Relaxed crystal structures

Hg2S (Pnma), relaxed in r2SCAN+rVV10:
{"group": "Pnma", "cell": {"a": 11.886, "b": 6.243, "c": 4.063}, "sites": [["Hg", "4c", 0.0432, 0.25, 0.3999], ["Hg", "4c", 0.3572, 0.25, 0.4405], ["S", "4c", 0.1947, 0.25, 0.8004]]}

Na2HgS2 (C2/m), relaxed in r2SCAN+rVV10:
{"group": "C2/m", "cell": {"a": 7.016, "b": 5.285, "c": 6.685, "beta": 103.99}, "sites": [["Hg", "2a", 0, 0, 0], ["Na", "4i", 0.3, 0, 0.679], ["S", "4i", 0.2937, 0, 0.2552]]}

Hg3Rh2S6 (C2/m), relaxed in r2SCAN+rVV10:
{"group": "C2/m", "cell": {"a": 6.146, "b": 10.771, "c": 7.528, "beta": 111.58}, "sites": [["Hg", "2d", 0, 0.5, 0.5], ["Hg", "4h", 0, 0.2039, 0.5], ["Rh", "4g", 0, 0.3324, 0], ["S", "4i", 0.4021, 0, 0.1629], ["S", "8j", 0.9097, 0.1689, 0.1708]]}

HgPdS2 (Pnnm), relaxed in r2SCAN+rVV10:
{"group": "Pnnm", "cell": {"a": 6.229, "b": 7.918, "c": 3.477}, "sites": [["Hg", "2a", 0, 0, 0], ["Pd", "2c", 0, 0.5, 0], ["S", "4g", 0.3306, 0.1481, 0]]}

HgPdS2 (I41/a), relaxed in r2SCAN+rVV10:
{"group": "I4_1/a", "origin": 2, "cell": {"a": 7.676, "c": 10.833}, "sites": [["Hg", "8c", 0, 0, 0], ["Pd", "8d", 0, 0, 0.5], ["S", "16f", 0.2545, 0.8249, 0.0399]]}
